Relaxed point defects in Ge3SiO8 (P3221)

Each is one defect in a periodic cell, named by the atoms that it adds and removes. Nearby atoms may have rearranged, and its site needn't be the most stable one. Unless it was free, the lattice is the bulk crystal's, which may come from another functional.

One interstitial Ag atom (AgGe18O48Si6, charge -1), loosely relaxed in r2SCAN:
73
Lattice="9.9436 0 0 4.9718 8.6114 0 0 0 11.2007" pbc="T T T"
Ge 13.535 6.315 0.102
Ge 8.653 6.319 0.156
O 4.684 1.948 0.359
O 9.603 1.594 0.467
O 6.93 6.03 0.651
O 11.935 5.961 0.711
O 2.026 2.418 1.155
O 7.164 2.784 1.386
O 4.593 6.976 1.38
Ge 3.664 2.404 1.737
Ge 8.796 2.291 1.863
Si 6.126 6.701 1.866
O 9.263 6.249 2.029
Ge 10.974 6.589 2.082
O 4.178 3.988 2.291
O 6.733 8.134 2.346
O 9.593 3.708 2.43
O 11.636 8.206 2.462
O 3.832 1.301 3.1
O 8.689 1.137 3.176
O 6.144 5.757 3.206
O 11.459 5.598 3.505
Ge 2.749 0.039 3.696
Ge 5.188 4.379 3.69
Si 12.645 8.598 3.675
Ge 10.296 4.341 3.898
O 13.534 7.327 4.131
O 6.253 3.058 4.155
O 8.814 7.486 4.408
O 11.301 3.034 4.5
O 6.83 0.442 4.994
O 1.667 0.512 5.003
O 4.18 4.704 5.097
O 9.082 4.73 5.131
Ge 6.111 1.95 5.52
Ge 13.412 6.259 5.511
Si 1.135 1.905 5.632
Ge 8.537 6.313 5.683
O 4.452 1.651 6.008
O 9.512 1.766 6.033
O 6.848 6.144 6.136
O 11.84 5.952 6.224
O 4.419 7.063 6.75
O 6.948 2.601 6.928
O 1.922 2.351 6.976
O 9.411 6.986 7.059
Si 5.917 6.813 7.298
Ge 8.626 2.381 7.418
Ge 3.59 2.166 7.467
Ge 11.036 6.661 7.629
O 6.494 8.238 7.8
O 4.086 3.769 7.977
O 9.215 3.922 8.001
O 11.729 8.198 8.144
O 5.839 5.844 8.58
O 8.76 1.2 8.72
O 3.807 0.993 8.758
O 11.202 5.586 9.009
Ge 5.107 4.434 9.235
Ge 7.586 8.334 9.198
Si 7.777 0.07 9.315
Ge 10.109 4.279 9.497
O 8.184 6.739 9.492
O 6.428 3.359 9.707
O 11.143 2.897 9.88
O 13.568 7.447 9.943
O 6.914 0.751 10.537
O 1.731 0.409 10.577
O 4.168 4.768 10.684
O 9.109 4.596 10.888
Si 1.171 1.826 11.099
Ge 6.355 2.336 11.117
Ag 10.042 8.203 11.075

One interstitial Ag atom (AgGe18O48Si6, atomic moments summing to 0.6 μB), relaxed in r2SCAN:
73
Lattice="9.9436 0 0 4.9718 8.6114 0 0 0 11.2007" pbc="T T T"
Si 1.117 1.926 0
Ge 13.537 6.313 0.037
Ge 8.392 6.093 0.175
O 4.615 1.634 0.407
O 9.542 1.762 0.534
O 11.85 6.125 0.556
O 6.732 5.949 0.704
O 2.005 2.465 1.248
O 7.019 2.781 1.366
O 4.466 6.952 1.424
O 9.32 6.884 1.504
Ge 3.667 2.293 1.763
Ge 8.652 2.398 1.908
Si 5.981 6.694 1.949
Ge 11.012 6.676 2.039
O 4.231 3.888 2.249
O 6.665 8.102 2.362
O 9.272 3.939 2.475
O 11.683 8.243 2.487
O 3.81 1.234 3.163
O 8.673 1.216 3.208
O 6.072 5.742 3.261
O 11.315 5.596 3.402
Si 7.712 0.015 3.719
Ge 5.173 4.298 3.685
Ge 7.705 8.566 3.709
Ge 10.239 4.293 3.908
O 6.29 3.036 4.18
O 13.6 7.368 4.178
O 11.247 2.927 4.347
O 8.755 7.275 4.285
O 6.839 0.418 5.033
O 4.112 4.651 5.048
O 1.712 0.447 5.058
O 9.176 4.681 5.266
Ge 13.496 6.247 5.529
Si 1.143 1.871 5.577
Ge 6.137 1.936 5.554
Ge 8.58 6.277 5.733
O 4.479 1.622 6.045
O 9.527 1.741 6.002
O 11.872 5.989 6.162
O 6.902 6.094 6.214
O 1.921 2.413 6.898
O 4.486 6.917 6.861
O 6.979 2.606 6.951
O 9.438 7.035 7.091
Ge 3.586 2.266 7.426
Ge 8.669 2.396 7.388
Si 5.996 6.728 7.404
Ge 11.11 6.722 7.565
O 4.102 3.88 7.902
O 6.539 8.179 7.89
O 9.241 3.951 7.976
O 11.859 8.243 8.1
O 8.894 1.242 8.71
O 6.044 5.77 8.713
O 3.739 1.163 8.808
O 11.188 5.68 9.012
Ge 5.116 4.392 9.246
Si 7.931 0.089 9.281
Ge 7.517 8.559 9.297
Ge 10.162 4.291 9.441
O 6.308 3.186 9.723
O 11.192 2.96 9.946
O 8.382 7.115 9.88
O 13.715 7.433 9.873
Ag 10.444 7.756 10.445
O 7.075 0.68 10.564
O 1.606 0.471 10.682
O 4.121 4.734 10.665
O 9.063 4.558 10.816
Ge 6.24 2.147 11.132

One interstitial Ag atom (AgGe18O48Si6, charge +2, atomic moments summing to 0.9 μB), relaxed in r2SCAN:
73
Lattice="9.9436 0 0 4.9718 8.6114 0 0 0 11.2007" pbc="T T T"
Ge 8.531 6.308 0.064
O 4.518 1.503 0.391
O 9.501 1.635 0.524
O 6.873 6.111 0.577
O 11.949 6.302 0.555
Ag 11.926 4.273 0.989
O 2.007 2.203 1.314
O 6.945 2.615 1.302
O 4.56 7.059 1.339
O 9.36 7.037 1.461
Ge 3.747 2.041 1.858
Ge 8.572 2.304 1.877
Si 6.066 6.715 1.858
Ge 10.996 6.864 2.013
O 4.086 3.731 2.27
O 9.274 3.843 2.371
O 6.717 8.093 2.402
O 11.684 8.328 2.595
O 11.309 5.438 3.058
O 6.066 5.644 3.07
O 8.713 1.217 3.243
O 3.901 1.069 3.277
Ge 5.139 4.274 3.62
Si 7.765 0.038 3.819
Ge 10.204 4.226 3.823
Ge 7.699 8.472 3.81
O 6.244 2.991 4.077
O 13.618 7.352 4.204
O 11.237 2.895 4.296
O 8.74 7.152 4.305
O 4.14 4.663 5.008
O 1.72 0.438 5.115
O 6.9 0.465 5.117
O 9.231 4.615 5.224
Ge 6.147 1.991 5.536
Si 1.144 1.883 5.58
Ge 3.615 6.245 5.574
Ge 8.589 6.169 5.764
O 4.494 1.689 6.036
O 9.54 1.725 6.042
O 11.898 6.011 6.109
O 6.916 5.982 6.232
O 1.928 2.487 6.87
O 6.994 2.76 6.875
O 4.558 6.891 6.902
O 9.443 6.907 7.113
Ge 3.596 2.371 7.385
Ge 8.638 2.411 7.38
Si 6.069 6.672 7.443
Ge 11.133 6.68 7.549
O 4.091 3.975 7.908
O 6.707 8.101 7.871
O 9.295 3.931 7.99
O 11.805 8.231 8.011
O 3.74 1.332 8.805
O 8.698 1.336 8.77
O 6.111 5.738 8.781
O 11.325 5.607 8.956
Si 7.78 0.093 9.237
Ge 7.696 8.582 9.229
Ge 5.117 4.387 9.276
Ge 10.207 4.334 9.417
O 13.751 7.511 9.718
O 6.194 3.09 9.757
O 8.753 7.332 9.86
O 11.229 3.076 10.216
O 1.606 0.408 10.538
O 6.891 0.45 10.553
O 4.103 4.846 10.679
O 9.236 4.749 10.837
Ge 6.152 1.941 11.078
Ge 13.651 6.512 11.125
Si 1.062 1.752 11.192

One interstitial Fe atom (FeGe18O48Si6, charge +2, atomic moments summing to 3.9 μB), relaxed in r2SCAN:
73
Lattice="9.9436 0 0 4.9718 8.6114 0 0 0 11.2007" pbc="T T T"
Ge 8.59 6.252 0.062
O 4.539 1.64 0.446
O 9.54 1.78 0.546
O 11.95 5.784 0.575
O 6.941 6.063 0.619
Fe 13.584 8.585 0.995
O 1.963 2.529 1.229
O 6.988 2.808 1.29
O 4.581 6.853 1.264
O 9.495 6.959 1.414
Ge 3.614 2.347 1.784
Ge 8.623 2.614 1.876
Ge 11.107 6.546 1.935
Si 6.134 6.671 1.875
O 4.178 3.95 2.241
O 11.984 8.065 2.298
O 6.624 8.135 2.352
O 9.239 4.09 2.504
O 8.665 1.161 2.945
O 3.748 1.288 3.177
O 6.145 5.697 3.153
O 11.313 5.637 3.42
Ge 2.679 0.004 3.723
Si 7.749 0.01 3.698
Ge 5.144 4.358 3.668
Ge 10.234 4.356 3.964
O 6.237 3.07 4.148
O 11.123 2.903 4.326
O 8.691 7.3 4.252
O 13.693 7.473 4.273
O 6.715 0.455 4.829
O 4.109 4.754 5.028
O 1.648 0.46 5.068
O 9.175 4.734 5.302
Ge 6.045 1.941 5.488
Si 11.008 1.876 5.594
Ge 13.532 6.325 5.616
Ge 8.524 6.322 5.711
O 4.397 1.592 5.974
O 9.458 1.693 6.046
O 11.867 6.126 6.143
O 6.852 6.132 6.19
O 1.872 2.471 6.873
O 6.897 2.503 6.919
O 4.492 6.92 7.002
O 9.375 7.029 7.089
Ge 3.544 2.289 7.357
Ge 8.562 2.29 7.439
Si 6.037 6.724 7.465
Ge 11.024 6.687 7.582
O 4.199 3.874 7.768
O 9.09 3.86 8.027
O 6.621 8.14 7.989
O 11.689 8.172 8.247
O 6.151 5.694 8.729
O 8.728 1.147 8.783
O 3.717 1.304 8.809
O 11.216 5.545 8.911
Ge 5.257 4.248 9.11
Ge 7.651 8.598 9.333
Ge 10.131 4.247 9.384
Si 12.744 8.604 9.37
O 6.339 2.964 9.646
O 11.145 2.911 9.886
O 8.726 7.314 9.874
O 13.662 7.422 10.052
O 4.262 4.527 10.565
O 1.653 0.466 10.702
O 7.058 0.531 10.788
O 9.165 4.651 10.817
Ge 6.154 2.046 11.127
Ge 3.62 6.014 11.147
Si 1.155 1.934 11.164

One interstitial Fe atom (FeGe18O48Si6, charge +4), loosely relaxed in r2SCAN:
73
Lattice="9.9436 0 0 4.9718 8.6114 0 0 0 11.2007" pbc="T T T"
Si 11.005 1.895 0.046
Ge 6.005 2.133 0.081
Ge 8.78 6.291 0.149
O 9.434 1.763 0.447
O 4.348 1.768 0.451
O 7.017 5.999 0.498
O 11.607 5.957 0.641
O 4.755 6.344 0.807
O 1.806 2.484 1.363
O 6.922 2.689 1.449
O 9.35 7.001 1.643
Si 6.091 6.586 1.802
Ge 3.457 2.293 1.897
Ge 8.617 2.389 1.882
Ge 11.028 6.731 2.158
O 6.559 8.029 2.31
O 4.112 3.857 2.35
O 9.203 3.958 2.421
O 11.829 8.228 2.549
O 6.149 5.588 3.045
O 3.676 1.162 3.22
O 8.751 1.26 3.227
O 11.239 5.623 3.49
Ge 5.157 4.29 3.686
Ge 7.561 8.488 3.726
Si 7.832 0.057 3.793
Ge 10.176 4.263 3.857
O 11.184 2.896 4.298
O 6.306 3.074 4.267
O 8.609 7.21 4.326
O 13.716 7.414 4.28
O 1.559 0.388 5.065
O 6.973 0.497 5.129
O 4.27 4.747 5.123
O 9.168 4.606 5.278
Ge 6.081 1.922 5.546
Si 11.008 1.859 5.525
Ge 3.68 6.31 5.646
Ge 8.593 6.194 5.755
O 9.441 1.776 6.028
O 4.499 1.442 6.072
O 12.01 5.971 6.276
O 6.958 5.973 6.397
O 1.876 2.398 6.849
O 4.588 6.924 7.045
O 6.935 2.802 7.149
O 9.463 6.893 7.142
Ge 3.529 2.197 7.343
Ge 8.777 2.487 7.454
Si 6.11 6.759 7.53
Ge 11.153 6.797 7.54
O 4.332 3.755 7.686
O 9.321 4.057 8.024
O 11.765 8.366 7.981
O 6.716 8.092 8.15
Ge 5.924 3.809 8.351
O 3.778 1.334 8.845
O 8.708 1.401 8.816
O 6.19 5.563 8.79
O 11.384 5.722 9.113
Si 7.647 0.269 9.268
Ge 2.776 0.043 9.472
Ge 10.271 4.278 9.493
O 13.404 7.617 9.931
O 11.245 2.925 9.969
O 8.855 7.376 9.979
O 6.138 3.586 10.13
O 3.948 4.893 10.165
O 6.589 0.801 10.353
Ge 12.658 6.156 10.501
Fe 5.515 5.437 10.656
O 1.677 0.465 10.772
O 9.192 4.684 10.801

One interstitial Fe atom (FeGe18O48Si6, atomic moments summing to 3.8 μB), relaxed in r2SCAN:
73
Lattice="9.9436 0 0 4.9718 8.6114 0 0 0 11.2007" pbc="T T T"
Ge 8.658 6.285 0.079
O 9.533 1.53 0.164
O 4.422 1.677 0.359
O 12.013 5.964 0.607
O 6.993 6.125 0.601
O 6.687 3.255 1.002
O 1.836 2.446 1.189
O 4.634 7.026 1.251
O 9.555 7.098 1.371
Fe 9.017 0.595 1.671
Ge 3.497 2.331 1.714
Si 6.131 6.674 1.847
Ge 11.154 6.68 1.971
Ge 7.95 2.716 2.184
O 3.984 3.935 2.283
O 6.719 8.08 2.379
O 8.809 4.276 2.532
O 12.006 8.128 2.532
O 3.749 1.3 3.126
O 6.047 5.645 3.1
O 11.183 5.572 3.329
O 9.163 0.556 3.549
Ge 5.093 4.266 3.606
Ge 2.734 0.001 3.733
Ge 10.033 4.334 3.795
O 6.257 2.93 3.934
Si 12.868 8.31 3.959
O 10.977 2.898 4.174
O 8.773 7.324 4.281
O 13.395 6.851 4.367
O 6.895 0.339 5.075
O 1.732 0.508 5.076
O 4.29 4.43 5.172
O 9.206 4.712 5.315
Ge 6.181 1.904 5.419
Si 11.003 1.928 5.486
Ge 8.591 6.305 5.713
Ge 3.569 5.91 5.826
O 4.525 1.622 5.921
O 9.525 1.729 6.109
O 6.898 6.156 6.14
O 11.866 5.792 6.404
O 1.964 2.589 6.673
O 6.991 2.743 6.736
O 4.526 6.803 7.001
O 9.425 7.026 7.087
Ge 3.596 2.342 7.244
Ge 8.584 2.412 7.419
Si 6.083 6.695 7.438
Ge 11.041 6.675 7.692
O 4.07 3.962 7.794
O 6.645 8.12 7.95
O 9.148 3.948 8.066
O 11.676 8.228 8.195
O 3.779 1.271 8.63
O 8.622 1.258 8.736
O 6.232 5.646 8.676
Ge 5.174 4.329 9.124
O 11.198 5.629 9.096
Ge 7.764 8.565 9.236
Si 7.716 0.09 9.382
O 6.126 2.902 9.469
Ge 10.179 4.246 9.466
O 11.228 2.888 9.814
O 8.79 7.247 9.799
O 13.626 7.455 9.848
O 1.876 0.448 10.64
O 4.28 4.741 10.594
O 6.902 0.577 10.724
O 9.223 4.663 10.89
Si 1.12 1.827 11.048
Ge 6.051 2.101 11.039
Ge 3.655 6.279 11.149

One interstitial Fe atom (FeGe18O48Si6, charge -2), loosely relaxed in r2SCAN:
73
Lattice="9.9436 0 0 4.9718 8.6114 0 0 0 11.2007" pbc="T T T"
Si 11.013 1.955 0.052
Ge 8.419 6.225 0.146
Ge 3.856 6.251 0.083
Fe 5.327 4.606 0.327
O 9.47 1.81 0.506
O 12.017 6.102 0.502
O 4.632 0.868 0.777
O 6.767 6.098 0.81
O 6.797 2.784 0.96
O 1.981 2.425 1.299
O 4.529 7.369 1.45
Ge 3.766 2.305 1.494
O 9.369 6.725 1.518
Ge 8.351 2.418 1.714
Ge 11.095 6.635 1.868
Si 5.979 6.959 2.017
O 4.419 3.988 2.116
O 9.009 3.914 2.401
O 6.847 8.26 2.419
O 11.599 8.166 2.535
O 8.432 1.315 3.099
O 3.762 1.681 3.223
O 11.265 5.482 3.213
O 5.998 5.944 3.294
Ge 5.151 4.437 3.643
Si 7.609 0.058 3.704
Ge 2.878 0.267 3.731
Ge 10.091 4.292 3.744
O 6.276 3.185 4.152
O 13.562 7.496 4.26
O 8.974 7.619 4.268
O 11.049 2.986 4.395
O 6.735 0.516 5
O 4.058 4.74 4.994
O 1.837 0.617 5.111
O 9.112 4.867 5.095
Ge 6.127 2.073 5.52
Ge 13.5 6.325 5.578
Ge 8.641 6.487 5.576
Si 1.17 1.982 5.669
O 6.926 6.476 5.894
O 9.616 1.646 6.19
O 4.519 1.81 6.153
O 11.863 6.058 6.164
O 7.115 2.759 6.781
O 2.005 2.603 6.919
O 4.562 6.873 6.898
O 9.418 7.026 7.073
Si 6.129 6.686 7.299
Ge 8.636 2.303 7.503
Ge 3.654 2.477 7.56
Ge 11.074 6.728 7.595
O 9.279 3.869 7.986
O 6.55 8.099 7.995
O 4.158 4.034 8.141
O 11.854 8.212 8.08
O 6.491 5.429 8.214
O 3.703 1.219 8.814
O 8.753 1.191 8.846
O 11.138 5.672 8.999
O 6.22 2.585 9.314
Ge 5.568 4.331 9.329
Ge 7.543 8.602 9.344
Si 12.775 8.587 9.399
Ge 10.12 4.317 9.454
O 8.525 7.269 9.942
O 13.723 7.375 9.863
O 11.145 3.02 10.021
O 6.859 0.372 10.643
O 1.56 0.515 10.676
O 8.955 4.658 10.746
Ge 5.783 1.796 10.899
O 4.324 3.073 11.098

One interstitial Fe atom (FeGe18O48Si6, charge -1, atomic moments summing to 1 μB), loosely relaxed in r2SCAN:
73
Lattice="9.9436 0 0 4.9718 8.6114 0 0 0 11.2007" pbc="T T T"
Si 11.027 1.959 0.038
Ge 8.471 6.221 0.123
Ge 3.89 6.294 0.078
Fe 5.4 4.603 0.37
O 9.494 1.82 0.525
O 12.096 6.049 0.525
O 4.659 0.918 0.777
O 6.795 6.081 0.779
O 6.824 2.83 0.96
O 2.016 2.458 1.262
O 4.581 7.344 1.439
Ge 3.777 2.32 1.519
O 9.429 6.733 1.481
Ge 8.384 2.454 1.727
Ge 11.144 6.615 1.872
Si 6.038 6.964 2.016
O 4.415 3.997 2.128
O 9.016 3.96 2.399
O 6.903 8.26 2.39
O 11.641 8.163 2.497
O 8.429 1.34 3.1
O 3.772 1.676 3.233
O 11.288 5.484 3.23
O 6.039 5.929 3.27
Si 7.61 0.075 3.694
Ge 2.888 0.263 3.747
Ge 5.15 4.456 3.668
Ge 10.096 4.307 3.757
O 6.266 3.197 4.16
O 13.571 7.523 4.263
O 8.937 7.584 4.291
O 11.031 2.96 4.354
O 6.701 0.518 4.971
O 4.047 4.772 4.995
O 1.8 0.59 5.094
O 9.121 4.854 5.118
Ge 6.098 2.068 5.512
Si 11.064 1.961 5.632
Ge 13.478 6.356 5.582
Ge 8.615 6.46 5.612
O 6.907 6.372 5.977
O 9.558 1.644 6.141
O 4.472 1.821 6.114
O 11.843 6.073 6.159
O 7.052 2.728 6.815
O 1.938 2.584 6.898
O 4.533 6.872 6.922
O 9.396 7.029 7.095
Si 6.09 6.681 7.35
Ge 8.611 2.301 7.478
Ge 3.583 2.442 7.517
Ge 11.056 6.725 7.6
O 9.241 3.869 7.965
O 6.549 8.102 7.998
O 4.073 4.003 8.132
O 11.848 8.201 8.093
O 6.386 5.476 8.373
O 3.692 1.23 8.806
O 8.759 1.189 8.823
O 11.129 5.659 8.998
Ge 5.433 4.273 9.304
Ge 7.546 8.601 9.345
O 6.253 2.641 9.359
Ge 10.109 4.293 9.422
Si 12.794 8.584 9.381
O 13.752 7.368 9.846
O 8.552 7.283 9.938
O 11.142 3.002 9.987
O 6.903 0.379 10.646
O 1.572 0.508 10.688
O 8.949 4.64 10.724
Ge 5.847 1.799 10.926
O 4.385 3.117 11.089

One interstitial Fe atom (FeGe18O48Si6, charge +1, atomic moments summing to 3 μB), loosely relaxed in r2SCAN:
73
Lattice="9.9436 0 0 4.9718 8.6114 0 0 0 11.2007" pbc="T T T"
Ge 8.584 6.28 0.064
O 4.487 1.627 0.422
O 9.539 1.781 0.469
O 11.918 5.843 0.569
O 6.919 6.132 0.583
Fe 8.535 0.108 1.021
O 1.942 2.52 1.249
O 6.874 2.954 1.227
O 4.552 6.886 1.314
O 9.474 6.968 1.436
Ge 3.592 2.326 1.785
Ge 8.44 2.374 1.876
Si 6.104 6.681 1.866
Ge 11.097 6.572 1.959
O 4.141 3.925 2.272
O 9.151 3.88 2.436
O 6.622 8.124 2.384
O 11.982 8.068 2.394
O 6.166 5.661 3.118
O 3.76 1.262 3.174
O 8.695 1.191 3.264
O 11.219 5.554 3.376
Ge 5.188 4.307 3.64
Ge 7.664 8.594 3.735
Ge 10.145 4.231 3.843
Si 12.742 8.57 3.801
O 6.259 2.981 4.084
O 8.721 7.286 4.246
O 11.15 2.885 4.324
O 13.685 7.369 4.309
O 6.714 0.365 4.949
O 1.685 0.446 5.097
O 4.223 4.682 5.065
O 9.132 4.661 5.22
Ge 6.084 1.919 5.487
Si 1.09 1.871 5.592
Ge 3.644 6.232 5.655
Ge 8.564 6.263 5.674
O 4.428 1.647 5.989
O 9.494 1.681 6.073
O 11.925 6.031 6.183
O 6.894 6.126 6.183
O 1.893 2.477 6.87
O 6.939 2.588 6.87
O 4.545 6.901 7.006
O 9.42 6.97 7.048
Ge 3.565 2.34 7.364
Ge 8.59 2.348 7.424
Si 6.093 6.722 7.464
Ge 11.067 6.684 7.573
O 4.13 3.948 7.814
O 9.162 3.905 7.999
O 6.67 8.142 7.981
O 11.695 8.212 8.183
O 6.205 5.688 8.721
O 8.7 1.214 8.774
O 3.759 1.32 8.787
O 11.242 5.592 8.945
Ge 5.21 4.321 9.15
Ge 2.715 0.015 9.328
Si 7.754 0.039 9.339
Ge 10.161 4.283 9.399
O 6.237 2.97 9.607
O 11.181 2.952 9.899
O 8.761 7.346 9.878
O 13.653 7.437 9.932
O 4.261 4.654 10.607
O 1.692 0.499 10.683
O 7.002 0.56 10.732
O 9.141 4.688 10.781
Ge 6.103 2.069 11.106
Si 1.14 1.946 11.165
Ge 3.59 6.156 11.162

One interstitial Fe atom (FeGe18O48Si6, charge +3, atomic moments summing to 4.8 μB), loosely relaxed in r2SCAN:
73
Lattice="9.9436 0 0 4.9718 8.6114 0 0 0 11.2007" pbc="T T T"
Ge 8.601 6.228 0.064
O 4.581 1.657 0.484
O 9.565 1.681 0.58
O 12.005 5.724 0.582
O 6.956 6.084 0.655
Fe 8.584 -0.001 0.929
O 1.981 2.518 1.202
O 7.04 2.889 1.275
O 4.593 6.93 1.266
O 9.549 6.951 1.383
Ge 3.624 2.376 1.798
Ge 8.662 2.663 1.865
Ge 11.136 6.491 1.918
Si 6.164 6.73 1.9
O 4.171 4 2.216
O 12.091 8.013 2.224
O 6.653 8.195 2.353
O 9.336 4.098 2.5
O 8.665 1.118 2.831
O 3.763 1.34 3.204
O 6.102 5.765 3.177
O 11.344 5.673 3.448
Ge 2.699 0.046 3.743
Si 7.753 0.008 3.68
Ge 5.109 4.411 3.672
Ge 10.275 4.383 4.005
O 6.209 3.128 4.147
O 8.695 7.319 4.246
O 13.688 7.516 4.324
O 11.156 2.925 4.357
O 6.654 0.499 4.707
O 4.049 4.779 5.019
O 1.642 0.469 5.075
O 9.16 4.749 5.296
Ge 5.993 1.959 5.448
Si 11.003 1.881 5.61
Ge 13.497 6.342 5.649
Ge 8.494 6.337 5.697
O 4.357 1.588 5.955
O 9.434 1.706 6.006
O 6.811 6.15 6.147
O 11.823 6.171 6.153
O 1.841 2.449 6.916
O 6.856 2.448 6.901
O 4.46 6.905 7.048
O 9.322 7.019 7.106
Ge 3.525 2.263 7.365
Ge 8.529 2.267 7.406
Si 6.027 6.722 7.449
Ge 10.96 6.656 7.609
O 4.183 3.854 7.764
O 9.032 3.827 8.037
O 6.612 8.132 7.987
O 11.614 8.119 8.349
O 8.714 1.092 8.729
O 6.174 5.679 8.703
O 3.725 1.278 8.814
O 11.183 5.486 8.908
Ge 5.297 4.221 9.055
Ge 7.673 8.553 9.317
Ge 10.091 4.196 9.383
Si 12.72 8.603 9.374
O 6.367 2.933 9.611
O 11.09 2.845 9.876
O 8.741 7.263 9.859
O 13.629 7.488 10.216
O 4.356 4.51 10.56
O 1.682 0.408 10.705
O 7.122 0.598 10.834
O 9.154 4.606 10.843
Ge 6.166 2.119 11.145
Si 1.196 1.876 11.152
Ge 3.682 5.949 11.188

One interstitial Ni atom (Ge18NiO48Si6, charge +2, atomic moments summing to 1.9 μB), loosely relaxed in r2SCAN:
73
Lattice="9.9436 0 0 4.9718 8.6114 0 0 0 11.2007" pbc="T T T"
Ge 8.577 6.235 0.089
O 4.59 1.585 0.462
O 9.579 1.716 0.581
O 11.994 5.86 0.551
O 6.92 6.094 0.643
Ni 8.46 0.104 1.121
O 2.012 2.508 1.196
O 4.561 7.037 1.184
O 7.044 2.692 1.291
O 9.507 6.938 1.426
Ge 3.656 2.337 1.773
Si 6.087 6.777 1.849
Ge 8.687 2.609 1.886
Ge 11.129 6.544 1.927
O 4.188 3.952 2.218
O 11.974 8.077 2.345
O 6.653 8.207 2.336
O 9.262 4.09 2.522
O 8.711 1.127 2.955
O 6.024 5.812 3.137
O 3.778 1.312 3.195
O 11.346 5.632 3.409
Ge 2.696 0.032 3.727
Si 7.75 0.02 3.746
Ge 5.115 4.409 3.652
Ge 10.263 4.369 3.982
O 6.242 3.15 4.145
O 8.691 7.311 4.25
O 11.157 2.922 4.349
O 13.668 7.48 4.333
O 6.714 0.525 4.839
O 4.068 4.743 5.023
O 1.652 0.47 5.07
O 9.179 4.746 5.298
Ge 6.03 2.015 5.48
Si 11.011 1.882 5.605
Ge 13.498 6.302 5.648
Ge 8.502 6.326 5.701
O 4.387 1.648 5.968
O 9.447 1.726 6.02
O 6.824 6.121 6.151
O 11.826 6.117 6.156
O 1.856 2.447 6.908
O 6.887 2.56 6.912
O 4.48 6.875 7.024
O 9.33 7.02 7.098
Ge 3.534 2.282 7.381
Ge 8.548 2.299 7.424
Si 6.031 6.679 7.459
Ge 10.978 6.682 7.597
O 4.157 3.864 7.844
O 9.069 3.855 8.049
O 6.617 8.095 7.983
O 11.625 8.193 8.221
O 8.723 1.115 8.727
O 6.196 5.631 8.7
O 3.73 1.254 8.798
O 11.178 5.535 8.922
Ge 5.267 4.227 9.151
Ge 7.663 8.546 9.314
Si 12.761 8.547 9.301
Ge 10.11 4.228 9.409
O 6.347 2.919 9.646
O 13.646 7.281 9.807
O 11.117 2.879 9.891
O 8.732 7.266 9.877
O 4.352 4.564 10.642
O 1.677 0.426 10.686
O 7.123 0.459 10.757
O 9.151 4.623 10.856
Ge 6.196 1.974 11.108
Ge 3.663 6.083 11.101
Si 1.181 1.885 11.16

One interstitial Ni atom (Ge18NiO48Si6, charge +4), loosely relaxed in r2SCAN:
73
Lattice="9.9436 0 0 4.9718 8.6114 0 0 0 11.2007" pbc="T T T"
Si 11.076 2.163 0.062
Ge 8.625 5.958 0.227
O 4.497 1.587 0.383
O 9.616 1.808 0.605
O 11.923 6.016 0.57
O 6.971 5.671 0.663
Ni 3.431 0 0.932
O 1.998 2.941 1.198
O 6.953 2.598 1.287
O 4.641 6.793 1.263
O 9.467 7.025 1.476
Ge 3.651 2.648 1.635
Si 6.105 6.444 1.803
Ge 8.591 2.412 1.92
Ge 11.23 6.752 1.998
O 6.973 7.865 2.08
O 4.318 4.022 2.382
O 9.121 4.044 2.369
O 11.847 8.31 2.44
O 3.561 1.01 2.531
O 8.731 1.301 3.268
O 6.214 5.761 3.26
O 11.187 5.688 3.375
Ge 7.6 8.533 3.695
Si 7.804 0.055 3.755
Ge 5.3 4.371 3.841
Ge 10.078 4.398 3.835
O 6.326 3 4.164
O 13.677 7.391 4.205
O 11.052 3.024 4.313
O 8.743 7.441 4.384
O 1.474 0.516 4.812
O 6.835 0.394 5.015
O 4.22 4.733 5.155
O 9.007 4.775 5.177
Si 10.909 1.926 5.5
Ge 6.14 1.902 5.551
Ge 13.528 6.321 5.6
Ge 8.514 6.342 5.785
O 4.415 1.657 5.86
O 9.41 1.677 6.049
O 11.855 6.029 6.073
O 6.837 6.281 6.269
O 1.866 2.324 6.795
O 6.884 2.584 6.987
O 4.44 6.94 7.011
O 9.388 6.952 7.193
Ge 3.544 2.262 7.273
Ge 8.557 2.291 7.464
Ge 11.112 6.706 7.511
Si 5.938 6.687 7.563
O 4.035 3.83 7.882
O 9.191 3.878 7.91
O 11.81 8.213 8.048
O 6.452 8.093 8.252
O 3.777 1.165 8.676
O 6.071 5.588 8.751
O 8.7 1.221 8.861
O 11.296 5.607 8.896
Ge 5.103 4.209 9.224
Ge 10.27 4.237 9.224
Si 12.774 8.555 9.308
Ge 2.633 0.076 9.37
O 6.217 2.924 9.686
O 11.185 2.846 9.806
O 13.706 7.314 9.799
O 8.536 7.597 10.533
O 6.869 0.299 10.62
O 4.146 4.565 10.69
O 9.297 4.583 10.689
O 2.004 0.745 10.981
Ge 6.258 1.858 11.064
Ge 3.619 6.198 11.142
